Relaxed structures: I4/mcm Co2B(101) on P63/mmc Re(0001)

3 cells of Co2B(101) on 7 of Re(0001), with [010] along [1-100]; the film is strained by −1.1% and −3.0% in the plane and +2.3% along its normal. The learned potential PET-MAD placed the film on the substrate, for up to three pairs of terminations. DFT then relaxed up to 6 Å on each side of the interface, with the rest of the substrate held and the rest of the film rigid, and the same atoms of each slab alone.

The interface (21 B, 42 Co and 42 Re atoms), relaxed in r2SCAN+rVV10:
105
Lattice="0 4.7649 0 -9.6285 -2.3824 0 0 0 38.4" pbc="T T F"
Re -6.878 -0.793 7.566
Re -4.127 -0.793 7.566
Re -8.253 1.589 7.566
Re -5.502 1.589 7.566
Re -2.751 1.589 7.566
Re 0 1.589 7.566
Re -1.376 3.972 7.566
Re -8.253 -1.588 9.684
Re -6.878 0.795 9.684
Re -4.127 0.795 9.684
Re -1.375 0.795 9.684
Re -5.502 3.177 9.684
Re -2.751 3.177 9.684
Re 0 3.177 9.684
Re -6.878 -0.794 11.946
Re -4.127 -0.794 11.946
Re -8.253 1.588 11.946
Re -5.502 1.588 11.946
Re -2.751 1.588 11.946
Re 0 1.588 11.946
Re -1.375 3.971 11.946
Re -8.264 -1.58 14.141
Re -6.889 0.803 14.084
Re -4.137 0.799 14.127
Re -1.391 0.803 14.084
Re -2.762 3.177 14.143
Re -5.519 3.179 14.155
Re -0.016 3.185 14.153
Re -6.864 -0.775 16.411
Re -4.113 -0.8 16.381
Re -8.216 1.578 16.39
Re -5.513 1.556 16.433
Re -0.022 1.559 16.383
Re -1.371 3.994 16.395
Re -2.743 1.567 16.488
Re -0.033 3.17 18.429
Re -8.2 -1.501 18.503
Re -5.444 3.106 18.456
Re -2.754 3.216 18.515
Re -4.146 0.761 18.715
Re -1.28 0.844 18.813
Re -6.989 0.912 18.795
Co -6.001 -0.507 20.507
Co -9.181 1.919 20.508
B -7.211 2.586 20.506
B -0.931 2.56 20.513
Co -2.816 1.821 20.569
Co -8.612 -0.492 20.802
Co -5.362 1.856 20.839
B -4.104 0.197 20.856
Co -2.169 4.203 20.885
Co -7.359 1.068 22.032
Co -0.931 1.06 22.046
Co -4.156 3.398 22.112
B -8.67 -2.076 22.347
B -5.436 0.272 22.326
B -2.251 2.642 22.35
Co -0.341 3.409 22.543
Co -6.773 -1.341 22.557
Co -3.555 1.023 22.66
Co -8.731 -0.548 23.713
Co -5.539 1.83 23.714
Co -2.29 4.196 23.721
B -6.825 0.231 23.945
B -0.386 0.23 23.941
B -3.613 2.62 24
Co -4.925 -0.554 24.234
Co -8.12 1.822 24.211
Co -1.691 1.814 24.224
Co -6.888 -1.334 25.338
Co -3.679 1.049 25.338
Co -0.469 3.431 25.338
B -8.193 0.246 25.606
B -1.774 0.246 25.606
B -4.984 2.628 25.606
Co -9.498 -1.334 25.873
Co -6.289 1.048 25.873
Co -3.079 3.431 25.873
Co -5.05 -0.557 26.98
Co -8.259 1.826 26.98
Co -1.841 1.826 26.98
B -9.565 0.246 27.248
B -3.146 0.246 27.248
B -6.355 2.628 27.248
Co -7.66 -0.557 27.516
Co -4.45 1.826 27.516
Co -1.241 4.208 27.516
Co -6.421 1.049 28.623
Co -0.002 1.049 28.623
Co -3.212 3.431 28.623
B -4.517 0.246 28.891
B -7.726 2.628 28.891
B -1.307 2.628 28.891
Co -5.822 -1.334 29.159
Co -9.031 1.048 29.159
Co -2.612 1.048 29.159
Co -7.792 -0.557 30.266
Co -4.583 1.826 30.266
Co -1.373 4.208 30.266
B -9.097 -2.137 30.534
B -5.888 0.246 30.534
B -2.678 2.628 30.534
Co -3.983 -0.557 30.801
Co -7.193 1.826 30.801
Co -0.774 1.826 30.801

The strained slab of I4/mcm Co2B(101) alone (21 B and 42 Co atoms), relaxed in r2SCAN+rVV10:
63
Lattice="0 4.7649 0 -9.6285 -2.3824 0 0 0 24" pbc="T T F"
Co -6.009 -0.56 6.864
Co -9.218 1.823 6.864
Co -2.799 1.823 6.864
B -4.117 0.223 7.15
B -7.327 2.606 7.15
B -0.908 2.606 7.15
Co -8.593 -0.553 7.317
Co -5.384 1.829 7.317
Co -2.174 4.212 7.317
Co -7.34 1.04 8.451
Co -0.921 1.04 8.451
Co -4.13 3.423 8.451
B -8.635 -2.123 8.695
B -5.426 0.259 8.695
B -2.216 2.642 8.695
Co -6.737 -1.346 8.986
Co -3.527 1.037 8.986
Co -0.318 3.419 8.986
Co -8.711 -0.56 10.106
Co -2.292 -0.56 10.106
Co -5.502 1.823 10.106
B -6.811 0.241 10.363
B -0.392 0.241 10.363
B -3.602 2.623 10.363
Co -4.905 -0.562 10.614
Co -8.114 1.82 10.614
Co -1.695 1.82 10.613
Co -6.88 -1.333 11.732
Co -3.671 1.05 11.732
Co -0.461 3.432 11.732
B -8.185 0.247 12
B -1.766 0.247 12
B -4.976 2.629 12
Co -9.49 -1.333 12.268
Co -6.281 1.05 12.268
Co -3.071 3.432 12.268
Co -5.042 -0.556 13.375
Co -8.251 1.827 13.375
Co -1.832 1.827 13.375
B -9.556 0.247 13.643
B -3.137 0.247 13.643
B -6.347 2.629 13.643
Co -7.652 -0.556 13.911
Co -4.442 1.827 13.911
Co -1.233 4.209 13.911
Co -9.622 -1.333 15.017
Co -6.413 1.05 15.017
Co -3.204 3.432 15.017
B -4.508 0.247 15.285
B -7.718 2.63 15.285
B -1.299 2.63 15.285
Co -5.813 -1.333 15.553
Co -9.023 1.05 15.553
Co -2.604 1.05 15.553
Co -7.784 -0.556 16.66
Co -4.575 1.827 16.66
Co -1.365 4.209 16.66
B -9.089 -2.135 16.928
B -5.88 0.247 16.928
B -2.67 2.63 16.928
Co -3.975 -0.556 17.196
Co -7.184 1.827 17.196
Co -0.765 1.827 17.196
